Relaxed crystal structures

Mn2O3(OH) (Pmn21), relaxed in r2SCAN+U:
{"group": "Pmn2_1", "cell": {"a": 2.962, "b": 9.532, "c": 4.624}, "sites": [["Mn", "2a", 0, 0.8908, 1.0483], ["Mn", "2a", 0, 0.3896, 0.47], ["O", "2a", 0, 0.5312, 0.1769], ["O", "2a", 0, 0.7176, 0.766], ["O", "2a", 0, 0.2225, 0.7066], ["O", "2a", 0, 0.0171, 0.3691], ["H", "2a", 0, 0.7269, 0.5562]]}
